Relaxed structures from a DFT study of these cases:
- the reaction O-H* + Ru(EtCp)2 → O-Ru(EtCp)* + EtCpH (Ru(EtCp)2 = bis(ethylcyclopentadienyl)ruthenium) at a full inhibitor layer of bis(dimethylamino)dimethylsilane (bound by SiMe2(NMe2)2 + H* → SiC4H12N* + C2H7N; 2.0 per nm²), less one molecule per cell, on β-Si3N4(0001) with 6.0 OH and 6.0 NH per nm²
- bis(ethylcyclopentadienyl)ruthenium adsorbed on a full inhibitor layer of bis(dimethylamino)dimethylsilane (bound by SiMe2(NMe2)2 + H* → SiC4H12N* + C2H7N; 2.0 per nm²), less one molecule per cell, on β-Si3N4(0001) with 6.0 OH and 6.0 NH per nm²
- the reaction O-[C4H12NSi]* + Ru(EtCp)2 → O-Ru(EtCp)* + [C4H12NSi]EtCp (Ru(EtCp)2 = bis(ethylcyclopentadienyl)ruthenium) at a full inhibitor layer of bis(dimethylamino)dimethylsilane (bound by SiMe2(NMe2)2 + H* → SiC4H12N* + C2H7N; 2.0 per nm²), less one molecule per cell, on β-Si3N4(0001) with 6.0 OH and 6.0 NH per nm²
- the reaction O-H* + Ru(EtCp)2 → O-Ru(EtCp)* + EtCpH (Ru(EtCp)2 = bis(ethylcyclopentadienyl)ruthenium) at a full inhibitor layer of bis(dimethylamino)dimethylsilane (bound by SiMe2(NMe2)2 + H* → SiC4H12N* + C2H7N; 2.0 per nm²) on β-Si3N4(0001) with 6.0 OH and 6.0 NH per nm²
- bis(ethylcyclopentadienyl)ruthenium adsorbed on a full inhibitor layer of bis(dimethylamino)dimethylsilane (bound by SiMe2(NMe2)2 + H* → SiC4H12N* + C2H7N; 2.0 per nm²) on β-Si3N4(0001) with 6.0 OH and 6.0 NH per nm²
- the reaction O-[C4H12NSi]* + Ru(EtCp)2 → O-Ru(EtCp)* + [C4H12NSi]EtCp (Ru(EtCp)2 = bis(ethylcyclopentadienyl)ruthenium) at a full inhibitor layer of bis(dimethylamino)dimethylsilane (bound by SiMe2(NMe2)2 + H* → SiC4H12N* + C2H7N; 2.0 per nm²) on β-Si3N4(0001) with 6.0 OH and 6.0 NH per nm²

They can include metastable forms and reference structures, such as a clean host or a free molecule. Learned potentials proposed many of the starting structures, and made any amorphous part.

A slab (C8H58N62O9Si47), relaxed in r2SCAN+rVV10 with the first 60 atoms held:
184
Lattice="13.1581 0 0 -6.5791 11.3953 0 0 0 25" pbc="T T F"
H 10.907 0.976 6
H 6.859 1.361 6
H 1.971 1.461 6
H 4.328 4.775 6
H 0.28 5.159 6
H 8.55 5.26 6
H -2.251 8.573 6
H 6.859 8.958 6
H 1.971 9.058 6
H 4.546 1.866 6.36
H -0.657 2.727 6.36
H 9.269 3.005 6.359
H -2.033 5.664 6.36
H 5.922 6.525 6.36
H 2.689 6.803 6.359
H 4.546 9.463 6.36
H -0.657 10.323 6.36
H -3.89 10.602 6.359
N 8.772 0 7.197
Si 10.487 0.212 7.197
Si 7.731 1.379 7.197
Si 1.52 2.207 7.197
N -0.203 2.392 7.197
N 4.609 2.426 7.197
N 8.752 2.779 7.197
N 2.193 3.798 7.197
Si 3.908 4.011 7.197
Si 1.152 5.177 7.197
Si 8.099 6.006 7.197
N -1.97 6.225 7.197
N 6.376 6.191 7.197
N 2.173 6.577 7.197
N -4.386 7.597 7.197
Si -2.672 7.809 7.197
Si 7.731 8.975 7.197
Si 1.52 9.804 7.197
N -0.203 9.989 7.197
N 4.609 10.023 7.197
N -4.406 10.375 7.197
N 4.386 0 8.649
N 10.985 1.02 8.649
N 1.97 1.372 8.649
N 6.783 1.406 8.649
Si 5.059 1.591 8.649
Si -1.152 2.42 8.649
Si 9.251 3.586 8.649
N -2.193 3.799 8.649
N 4.406 4.818 8.649
N 0.203 5.205 8.649
N 8.549 5.171 8.649
Si -1.52 5.389 8.649
Si 5.427 6.218 8.649
Si 2.672 7.384 8.649
N 4.386 7.597 8.649
N -2.173 8.617 8.649
N 1.97 8.969 8.649
N 6.782 9.003 8.649
Si 5.059 9.188 8.649
Si -1.152 10.017 8.649
Si -3.908 11.183 8.649
N 8.771 -0.001 10.114
Si 10.489 0.2 10.098
Si 7.737 1.387 10.103
Si 1.505 2.211 10.093
N -0.221 2.395 10.095
N 4.62 2.413 10.102
N 8.761 2.79 10.098
N 2.19 3.8 10.121
Si 3.911 3.998 10.101
Si 1.16 5.192 10.099
Si 8.084 6.007 10.094
N -1.962 6.211 10.102
N 6.359 6.19 10.098
N 2.187 6.59 10.098
N 8.771 7.596 10.119
Si -2.668 7.797 10.098
Si 7.738 8.986 10.101
Si 1.509 9.805 10.096
N -0.219 9.989 10.099
N 4.622 10.011 10.101
N -4.394 10.385 10.097
N 10.97 1.012 11.548
N 1.963 1.38 11.534
N 8.544 5.179 11.539
N 1.973 8.98 11.538
N 6.801 1.418 11.558
Si 5.082 1.586 11.567
Si -1.162 2.405 11.558
Si 9.244 3.6 11.556
N 4.393 4.806 11.556
N 0.221 5.232 11.553
Si -1.498 5.382 11.564
Si 5.416 6.202 11.562
Si 2.673 7.405 11.557
N -2.179 8.603 11.556
N 6.802 9.018 11.556
Si 5.081 9.187 11.568
Si -1.155 10.004 11.565
Si -3.909 11.202 11.552
N 10.962 3.799 11.664
N 4.391 7.597 11.664
N -2.193 11.392 11.66
N -0.139 2.419 12.911
N 6.436 6.204 12.926
N -0.141 9.983 12.927
Si 10.476 0.226 13.008
Si 7.714 1.349 13.037
Si 1.542 2.217 12.995
N 4.579 2.458 12.952
N 8.747 2.736 12.972
Si 3.903 4.017 13.017
Si 1.15 5.148 13.021
Si 8.115 6.013 12.998
N -2.007 6.245 12.978
N 2.18 6.528 12.961
Si -2.689 7.819 13.001
Si 7.716 8.953 13.028
Si 1.544 9.812 13.004
N 4.584 10.065 12.954
N -4.408 10.334 12.966
N 2.197 11.394 13.14
N 2.199 3.794 13.164
N -4.385 7.593 13.155
H 9.537 2.628 13.607
H -2.496 5.615 13.614
H 2.951 6.457 13.622
H -3.615 10.237 13.599
H 4.297 1.835 13.703
H -0.57 2.819 13.735
H 4.277 9.443 13.696
H 5.995 6.581 13.755
H -0.607 10.22 13.793
H 1.85 0.393 14.122
H 8.476 4.208 14.144
H -0.549 5.8 14.204
H 1.82 8.03 14.218
O 10.946 1.11 14.293
O 2.005 1.342 14.301
O 4.379 4.876 14.315
O 0.184 5.175 14.339
O 8.642 5.159 14.3
O -2.208 8.719 14.306
O 2.031 8.973 14.325
O 6.812 1.329 14.393
O 6.81 8.933 14.383
H 6.3 2.118 14.646
H 6.301 9.732 14.621
H -2.677 8.477 15.11
H 3.47 2.218 15.843
Si 11.332 0.999 15.891
H 0.365 2.188 15.86
Si 4.719 4.727 15.921
H 6.992 5.735 15.935
H 3.59 9.851 15.948
H -0.983 3.314 16.014
H 5.739 6.964 15.981
H 4.786 1.099 16.21
N 5.338 3.131 16.245
N 5.45 10.829 16.211
C -0.613 2.333 16.323
H 4.947 8.791 16.333
H 8.948 0.582 16.432
H 2.314 4.407 16.447
C 6.016 5.977 16.359
C 4.354 2.074 16.464
C 4.501 9.768 16.542
H 0.816 0.075 16.708
H 9.387 2.266 16.681
H 2.796 6.082 16.66
C 9.735 1.237 16.813
C 3.119 5.048 16.815
H 7.261 3.691 16.904
H 7.111 9.733 16.871
H 6.909 1.965 16.99
C 6.664 10.722 17.015
C 6.484 2.961 17.132
H -0.468 2.37 17.406
H 6.125 6.065 17.443
H 4.026 2.031 17.514
H 4.217 9.783 17.605
H 9.844 1.06 17.886
H 3.216 4.891 17.892
H 6.468 10.847 18.091
H 6.212 3.063 18.194

A slab (C8H58N62O9Si47), relaxed in r2SCAN+rVV10 with the first 60 atoms held:
184
Lattice="13.1581 0 0 -6.5791 11.3953 0 0 0 25" pbc="T T F"
H 10.907 0.976 6
H 6.859 1.361 6
H 1.971 1.461 6
H 4.328 4.775 6
H 0.28 5.159 6
H 8.55 5.26 6
H -2.251 8.573 6
H 6.859 8.958 6
H 1.971 9.058 6
H 4.546 1.866 6.36
H -0.657 2.727 6.36
H 9.269 3.005 6.359
H -2.033 5.664 6.36
H 5.922 6.525 6.36
H 2.689 6.803 6.359
H 4.546 9.463 6.36
H -0.657 10.323 6.36
H -3.89 10.602 6.359
N 8.772 0 7.197
Si 10.487 0.212 7.197
Si 7.731 1.379 7.197
Si 1.52 2.207 7.197
N -0.203 2.392 7.197
N 4.609 2.426 7.197
N 8.752 2.779 7.197
N 2.193 3.798 7.197
Si 3.908 4.011 7.197
Si 1.152 5.177 7.197
Si 8.099 6.006 7.197
N -1.97 6.225 7.197
N 6.376 6.191 7.197
N 2.173 6.577 7.197
N -4.386 7.597 7.197
Si -2.672 7.809 7.197
Si 7.731 8.975 7.197
Si 1.52 9.804 7.197
N -0.203 9.989 7.197
N 4.609 10.023 7.197
N -4.406 10.375 7.197
N 4.386 0 8.649
N 10.985 1.02 8.649
N 1.97 1.372 8.649
N 6.783 1.406 8.649
Si 5.059 1.591 8.649
Si -1.152 2.42 8.649
Si 9.251 3.586 8.649
N -2.193 3.799 8.649
N 4.406 4.818 8.649
N 0.203 5.205 8.649
N 8.549 5.171 8.649
Si -1.52 5.389 8.649
Si 5.427 6.218 8.649
Si 2.672 7.384 8.649
N 4.386 7.597 8.649
N -2.173 8.617 8.649
N 1.97 8.969 8.649
N 6.782 9.003 8.649
Si 5.059 9.188 8.649
Si -1.152 10.017 8.649
Si -3.908 11.183 8.649
N 8.768 0.001 10.115
Si 10.489 0.198 10.098
Si 7.737 1.39 10.099
Si 1.507 2.211 10.094
N -0.219 2.392 10.097
N 4.615 2.41 10.105
N 8.762 2.79 10.095
N 2.191 3.8 10.119
Si 3.911 3.998 10.103
Si 1.161 5.191 10.098
Si 8.086 6.007 10.094
N -1.96 6.212 10.102
N 6.36 6.188 10.099
N 2.185 6.589 10.096
N -4.387 7.596 10.117
Si -2.668 7.796 10.098
Si 7.738 8.985 10.1
Si 1.509 9.806 10.096
N -0.22 9.991 10.101
N 4.62 10.008 10.101
N -4.395 10.386 10.097
N 10.973 1.008 11.548
N 1.968 1.384 11.539
N 0.22 5.226 11.55
N 8.555 5.181 11.535
N 1.974 8.981 11.539
N 6.795 1.43 11.553
Si 5.076 1.587 11.573
Si -1.161 2.4 11.56
Si 9.25 3.601 11.552
N 4.4 4.796 11.56
Si -1.498 5.381 11.563
Si 5.419 6.197 11.565
Si 2.67 7.403 11.556
N -2.18 8.603 11.555
N 6.8 9.012 11.553
Si 5.08 9.179 11.567
Si -1.156 10.003 11.567
Si -3.914 11.2 11.555
N -2.191 3.796 11.662
N 4.389 7.59 11.663
N -2.196 11.393 11.67
N -0.143 2.403 12.921
N 6.444 6.187 12.924
N -0.142 9.972 12.93
Si 10.477 0.218 13.005
Si 7.726 1.345 13.019
Si 1.536 2.216 13.001
N 4.576 2.449 12.992
N 8.76 2.728 12.959
Si 3.899 4.031 13.032
Si 1.148 5.144 13.016
Si 8.122 6.007 13
N -2 6.245 12.979
N 2.168 6.529 12.954
Si -2.686 7.818 13.002
Si 7.714 8.942 13.024
Si 1.544 9.809 13.005
N 4.584 10.056 12.953
N -4.416 10.33 12.966
N -4.381 7.589 13.149
N 2.197 11.39 13.14
N 2.198 3.791 13.16
H 4.091 1.824 13.636
H 9.545 2.631 13.6
H -2.49 5.617 13.616
H 2.932 6.476 13.624
H -3.624 10.236 13.6
H 4.269 9.435 13.693
H -0.59 2.765 13.753
H 5.981 6.466 13.778
H -0.605 10.226 13.794
H 1.859 0.405 14.146
H 6.019 1.969 14.209
H 8.473 4.212 14.167
H -0.549 5.782 14.217
O 10.944 1.09 14.296
O 2.033 1.353 14.306
O 6.776 1.372 14.344
O 4.371 4.924 14.302
O 0.189 5.159 14.341
O 8.655 5.162 14.301
H 1.809 8.053 14.275
O -2.213 8.717 14.31
O 2.045 8.993 14.336
O 6.809 8.92 14.381
H 6.284 9.711 14.599
H -2.715 8.496 15.1
Si 11.172 0.902 15.921
H -0.028 2.433 15.966
Si 4.292 4.988 15.965
H 2.007 5.996 15.983
H 3.276 7.225 15.982
H 6.213 6.538 16.088
H -1.541 3.297 16.221
H 6.776 4.884 16.152
H 3.753 9.593 16.15
N 5.467 10.825 16.247
H 8.86 0.069 16.28
H 4.574 1.524 16.307
C 2.991 6.25 16.386
H 0.781 0.318 16.508
H 8.964 1.803 16.517
C -0.999 2.377 16.461
C 5.983 5.549 16.497
H 5.274 8.743 16.456
H 2.242 2.195 16.617
H 5.851 2.721 16.552
C 9.485 0.859 16.702
N 3.894 3.49 16.681
C 4.707 9.653 16.676
H 7.323 9.958 16.7
H 1.835 3.893 16.847
C 4.853 2.423 16.875
C 6.772 10.883 16.898
C 2.558 3.121 17.108
H -0.82 2.373 17.539
H 2.89 6.365 17.468
H 6.045 5.619 17.585
H 9.54 0.713 17.784
H 4.5 9.663 17.757
H 4.916 2.133 17.933
H 6.692 10.997 17.99
H 2.518 2.965 18.196

A slab (C8H58N62O9Si47), relaxed in r2SCAN+rVV10 with the first 60 atoms held:
184
Lattice="13.1581 0 0 -6.5791 11.3953 0 0 0 25" pbc="T T F"
H 10.907 0.976 6
H 6.859 1.361 6
H 1.971 1.461 6
H 4.328 4.775 6
H 0.28 5.159 6
H 8.55 5.26 6
H -2.251 8.573 6
H 6.859 8.958 6
H 1.971 9.058 6
H 4.546 1.866 6.36
H -0.657 2.727 6.36
H 9.269 3.005 6.359
H -2.033 5.664 6.36
H 5.922 6.525 6.36
H 2.689 6.803 6.359
H 4.546 9.463 6.36
H -0.657 10.323 6.36
H -3.89 10.602 6.359
N 8.772 0 7.197
Si 10.487 0.212 7.197
Si 7.731 1.379 7.197
Si 1.52 2.207 7.197
N -0.203 2.392 7.197
N 4.609 2.426 7.197
N 8.752 2.779 7.197
N 2.193 3.798 7.197
Si 3.908 4.011 7.197
Si 1.152 5.177 7.197
Si 8.099 6.006 7.197
N -1.97 6.225 7.197
N 6.376 6.191 7.197
N 2.173 6.577 7.197
N -4.386 7.597 7.197
Si -2.672 7.809 7.197
Si 7.731 8.975 7.197
Si 1.52 9.804 7.197
N -0.203 9.989 7.197
N 4.609 10.023 7.197
N -4.406 10.375 7.197
N 4.386 0 8.649
N 10.985 1.02 8.649
N 1.97 1.372 8.649
N 6.783 1.406 8.649
Si 5.059 1.591 8.649
Si -1.152 2.42 8.649
Si 9.251 3.586 8.649
N -2.193 3.799 8.649
N 4.406 4.818 8.649
N 0.203 5.205 8.649
N 8.549 5.171 8.649
Si -1.52 5.389 8.649
Si 5.427 6.218 8.649
Si 2.672 7.384 8.649
N 4.386 7.597 8.649
N -2.173 8.617 8.649
N 1.97 8.969 8.649
N 6.782 9.003 8.649
Si 5.059 9.188 8.649
Si -1.152 10.017 8.649
Si -3.908 11.183 8.649
N 8.77 0.001 10.116
Si 10.49 0.199 10.102
Si 7.737 1.389 10.099
Si 1.508 2.21 10.093
N -0.219 2.39 10.098
N 4.619 2.412 10.104
N 8.762 2.789 10.095
N 2.192 3.8 10.117
Si 3.912 3.998 10.103
Si 1.16 5.188 10.097
Si 8.086 6.007 10.095
N -1.962 6.21 10.103
N 6.36 6.191 10.099
N 2.185 6.588 10.095
N -4.388 7.598 10.122
Si -2.668 7.796 10.099
Si 7.737 8.988 10.098
Si 1.51 9.806 10.095
N -0.218 9.989 10.1
N 4.617 10.007 10.105
N -4.393 10.385 10.094
N 1.978 1.383 11.531
N 0.219 5.22 11.547
N 8.555 5.181 11.536
N 1.976 8.98 11.535
Si -3.906 11.201 11.55
N 10.978 0.998 11.559
N 6.798 1.423 11.552
Si 5.079 1.588 11.572
Si -1.157 2.395 11.565
Si 9.249 3.599 11.552
N 4.4 4.8 11.557
Si -1.499 5.376 11.563
Si 5.419 6.199 11.565
Si 2.668 7.399 11.555
N -2.176 8.6 11.556
N 6.797 9.025 11.552
Si 5.076 9.182 11.571
Si -1.155 10.002 11.566
N 10.967 3.79 11.663
N 4.386 7.593 11.669
N -2.19 11.394 11.664
N -0.131 2.386 12.919
N 6.446 6.194 12.921
N -0.144 9.973 12.93
Si 10.476 0.229 13.029
Si 7.724 1.34 13.018
Si 1.549 2.208 12.999
N 4.587 2.455 12.989
N 8.753 2.725 12.955
Si 3.906 4.032 13.03
Si 1.144 5.132 13.015
Si 8.123 6.007 13
N -2.001 6.241 12.977
N 2.167 6.52 12.956
Si -2.68 7.816 13.005
Si 7.727 8.941 13.015
Si 1.539 9.804 13.003
N 4.581 10.044 12.993
N -4.397 10.32 12.952
N 2.205 3.787 13.156
N -4.376 7.588 13.163
N 2.196 11.383 13.15
H 4.118 1.832 13.646
H 9.535 2.64 13.6
H -2.489 5.613 13.616
H 2.945 6.437 13.608
H 4.082 9.419 13.629
H -3.611 10.24 13.594
H -0.589 2.675 13.774
H 5.994 6.511 13.768
H -0.609 10.215 13.796
H 1.869 0.404 14.158
H 6.04 1.99 14.246
H 8.463 4.212 14.183
H -0.555 5.767 14.213
H 1.849 7.999 14.17
H 6.012 9.563 14.188
O 10.94 1.129 14.298
O 2.064 1.349 14.294
O 6.779 1.364 14.35
O 4.366 4.939 14.294
O 0.178 5.138 14.333
O 8.649 5.162 14.304
O -2.2 8.713 14.311
O 2.059 8.943 14.297
O 6.773 8.971 14.339
H -2.689 8.49 15.109
H 8.614 2.307 15.934
Si 10.813 1.144 15.963
H 9.956 3.455 16.036
Si 4.415 4.984 15.958
H 6.851 5.542 16.01
H 5.853 6.989 16.01
H 1.953 5.41 16.094
H 4.226 9.062 16.137
H 0.127 0.881 16.166
H -0.35 2.566 16.206
H 2.883 6.905 16.162
C 9.593 2.484 16.386
C 5.926 5.969 16.402
C -0.631 1.565 16.55
H 2.423 3.082 16.514
C 2.863 5.862 16.494
H 1.933 9.906 16.513
H 5.589 10.141 16.482
N 4.499 3.415 16.639
N 3.695 11.053 16.605
H 3.387 1.624 16.662
H 8.257 0.232 16.79
H 5.845 1.805 16.844
C 4.561 9.904 16.761
H 6.587 3.402 16.89
C 3.308 2.665 16.995
C 2.33 10.787 17.026
C 5.708 2.835 17.193
H 9.451 2.559 17.466
H 6.024 6.048 17.488
H -0.575 1.562 17.64
H 2.783 5.873 17.584
H 4.571 9.552 17.802
H 3.144 2.661 18.083
H 2.283 10.607 18.11
H 5.678 2.814 18.292

A slab (C22H76N62O9RuSi47), relaxed in r2SCAN+rVV10 with the first 60 atoms held:
217
Lattice="13.1581 0 0 -6.5791 11.3953 0 0 0 30" pbc="T T F"
H 10.907 0.976 6
H 6.859 1.361 6
H 1.971 1.461 6
H 4.328 4.775 6
H 0.28 5.159 6
H 8.55 5.26 6
H -2.251 8.573 6
H 6.859 8.958 6
H 1.971 9.058 6
H 4.546 1.866 6.36
H -0.657 2.727 6.36
H 9.269 3.005 6.359
H -2.033 5.664 6.36
H 5.922 6.525 6.36
H 2.689 6.803 6.359
H 4.546 9.463 6.36
H -0.657 10.323 6.36
H -3.89 10.602 6.359
N 8.772 0 7.197
Si 10.487 0.212 7.197
Si 7.731 1.379 7.197
Si 1.52 2.207 7.197
N -0.203 2.392 7.197
N 4.609 2.426 7.197
N 8.752 2.779 7.197
N 2.193 3.798 7.197
Si 3.908 4.011 7.197
Si 1.152 5.177 7.197
Si 8.099 6.006 7.197
N -1.97 6.225 7.197
N 6.376 6.191 7.197
N 2.173 6.577 7.197
N -4.386 7.597 7.197
Si -2.672 7.809 7.197
Si 7.731 8.975 7.197
Si 1.52 9.804 7.197
N -0.203 9.989 7.197
N 4.609 10.023 7.197
N -4.406 10.375 7.197
N 4.386 0 8.649
N 10.985 1.02 8.649
N 1.97 1.372 8.649
N 6.783 1.406 8.649
Si 5.059 1.591 8.649
Si -1.152 2.42 8.649
Si 9.251 3.586 8.649
N -2.193 3.799 8.649
N 4.406 4.818 8.649
N 0.203 5.205 8.649
N 8.549 5.171 8.649
Si -1.52 5.389 8.649
Si 5.427 6.218 8.649
Si 2.672 7.384 8.649
N 4.386 7.597 8.649
N -2.173 8.617 8.649
N 1.97 8.969 8.649
N 6.782 9.003 8.649
Si 5.059 9.188 8.649
Si -1.152 10.017 8.649
Si -3.908 11.183 8.649
N 8.771 0 10.12
Si 10.49 0.198 10.101
Si 7.738 1.387 10.097
Si 1.508 2.206 10.093
N -0.219 2.387 10.097
N 4.619 2.411 10.103
N 8.762 2.788 10.092
N 2.192 3.798 10.119
Si 3.913 3.997 10.101
Si 1.162 5.189 10.09
Si 8.09 6.011 10.094
N -1.965 6.213 10.099
N 6.361 6.188 10.098
N 2.189 6.587 10.096
N -4.389 7.6 10.123
Si -2.667 7.805 10.124
Si 7.737 8.987 10.098
Si 1.509 9.804 10.096
N -0.218 9.99 10.104
N 4.62 10.008 10.104
N -4.395 10.384 10.093
N 1.973 1.374 11.531
Si 9.256 3.604 11.542
N 0.218 5.23 11.533
N 8.557 5.181 11.535
N 1.998 8.988 11.536
N 10.975 0.999 11.559
N 6.796 1.418 11.551
Si 5.075 1.575 11.564
Si -1.16 2.398 11.561
N 4.404 4.798 11.559
Si -1.503 5.39 11.557
Si 5.426 6.197 11.565
Si 2.673 7.402 11.553
N -2.181 8.589 11.592
N 6.798 9.023 11.552
Si 5.079 9.181 11.568
Si -1.161 9.985 11.574
Si -3.905 11.189 11.553
N -2.192 11.387 11.648
N -2.186 3.797 11.655
N 4.391 7.59 11.674
N -0.137 2.389 12.918
N 8.773 2.724 12.94
N 6.451 6.193 12.921
N -0.159 9.947 12.946
Si 10.463 0.228 13.023
Si 7.723 1.357 13.016
Si 1.543 2.208 12.988
N 4.583 2.44 12.982
Si 3.906 4.016 13.02
Si 1.147 5.127 12.99
Si 8.133 6.019 12.997
N -2 6.228 12.991
N 2.167 6.522 12.958
Si 7.74 8.928 13.013
Si 1.519 9.802 13.002
N 4.571 10.045 12.99
N -4.396 10.318 12.965
N 2.205 3.786 13.144
Si -2.64 7.846 13.127
N -4.362 7.585 13.171
N 2.179 11.384 13.157
H 4.101 1.817 13.631
H 9.556 2.639 13.583
H -2.549 5.579 13.554
H 2.957 6.424 13.593
H 4.063 9.416 13.613
H -3.597 10.16 13.583
H -0.577 2.74 13.758
H 6.015 6.573 13.751
H -0.699 9.618 13.756
H 1.923 0.398 14.11
H 8.45 4.197 14.145
H -0.639 5.679 14.055
H 1.85 7.995 14.148
H 5.993 9.544 14.133
H 6.021 2.052 14.172
O 10.925 1.118 14.306
O 2.062 1.354 14.282
O 6.793 1.48 14.346
O 4.368 4.898 14.304
O 0.137 5.111 14.271
O 8.635 5.144 14.302
O 2.034 8.942 14.305
O 6.749 8.951 14.313
O -2.177 8.704 14.395
H -2.274 10.976 14.6
H -2.432 6.015 15.516
H 0.194 10.702 15.517
C -2.032 11.236 15.628
H 4.546 0.94 15.692
H 8.475 2.139 15.928
H 0.205 6.527 15.933
H 5.645 7.121 15.919
Si 10.795 1.216 15.958
H 9.695 3.417 16.048
Si 4.357 5.006 15.953
H 6.714 5.73 15.963
H 4.364 9.18 15.957
H -4.898 10.036 16.017
H 0.116 1.31 16.111
H -0.59 2.915 16.115
H 1.883 5.175 16.088
H 2.64 6.772 16.082
C -0.725 10.634 16.074
H 5.737 10.274 16.199
H 1.904 0.35 16.299
C 9.432 2.407 16.382
C 5.776 6.127 16.357
C -1.992 6.476 16.386
C -0.72 1.896 16.498
C 2.732 5.749 16.463
C -0.607 6.779 16.587
Ru -1.737 8.671 16.569
H 2.126 9.904 16.644
C 4.768 9.975 16.601
N 4.546 3.478 16.724
H 6.649 3.536 16.691
H 8.498 6.426 16.73
C -2.947 10.622 16.674
C -4.437 10.758 16.702
N 3.862 11.099 16.681
H 2.496 3.008 16.885
H 5.969 1.964 17.088
H 8.462 0.169 17.203
C 5.838 3.043 17.227
C 2.574 10.723 17.223
C 3.435 2.842 17.414
H 5.889 6.258 17.437
H 3.593 1.76 17.463
H 9.29 2.453 17.465
C -2.766 6.917 17.488
C -0.786 10.39 17.455
H -0.642 1.94 17.587
H 2.65 5.799 17.553
H 4.941 9.53 17.591
C 8.94 6.663 17.698
C -0.518 7.433 17.844
C -2.169 10.388 17.826
H 8.441 7.566 18.058
H 0.047 10.228 18.123
C -5.046 10.632 18.093
H -6.129 10.743 18.053
H 5.957 3.262 18.3
H 9.2 4.606 18.343
H 0.393 7.786 18.304
H 2.675 10.387 18.267
H 3.322 3.202 18.449
C -1.84 7.532 18.394
H -4.828 9.662 18.546
C 8.707 5.517 18.685
H 1.921 0.011 18.759
H 7.642 5.305 18.794
H -2.549 10.224 18.822
H -2.096 7.961 19.352
H 9.107 5.764 19.672
